Relaxed point defects in Hf3Pd12Hg (P4/mmm)

Each is one defect in a periodic cell, named by the atoms that it adds and removes. Nearby atoms may have rearranged, and its site needn't be the most stable one. Unless it was free, the lattice is the bulk crystal's, which may come from another functional.

One interstitial C atom (CHf6Hg2Pd24), relaxed in r2SCAN with the lattice free:
33
Lattice="-4.0109 -4.0109 0 -4.0109 0 16.0603 0 0 -32.1205" pbc="T T T"
Pd -6.014 -4.005 -21.953
Pd -4.013 -2.005 -21.953
Pd -4.006 -2.005 -18.031
Pd -2.003 -0.002 -18.031
Pd -6.014 -2.005 -16.061
Pd -6.014 -4.007 -14.097
Pd -4.012 -2.005 -14.097
Hf -8.019 -4.01 -12.15
Pd -6.014 -2.005 -12.113
Pd -3.97 -2.005 -10.154
Pd -2.003 -0.038 -10.154
C -6.014 -2.005 -9.965
Hg -8.019 -4.01 -7.957
Pd -6.014 -2.005 -7.973
Pd -4.004 -2.005 -5.893
Pd -2.003 -0.004 -5.893
Hf -8.019 -4.01 -4.053
Pd -6.014 -2.005 -3.941
Pd -6.014 -4.008 -1.97
Pd -4.011 -2.005 -1.97
Hf -8.019 -4.01 -0.071
Pd -6.014 -2.005 0.01
Pd -4.005 -2.005 1.964
Pd -2.003 -0.003 1.964
Hf -8.019 -4.01 3.91
Pd -6.014 -2.005 3.928
Pd -6.014 -3.972 5.906
Pd -4.047 -2.005 5.906
Pd -6.014 -2.005 8.034
Hg -8.019 -4.01 8.103
Hf -8.019 -4.01 12.007
Pd -6.014 -2.005 12.129
Hf -8.019 -4.01 15.989
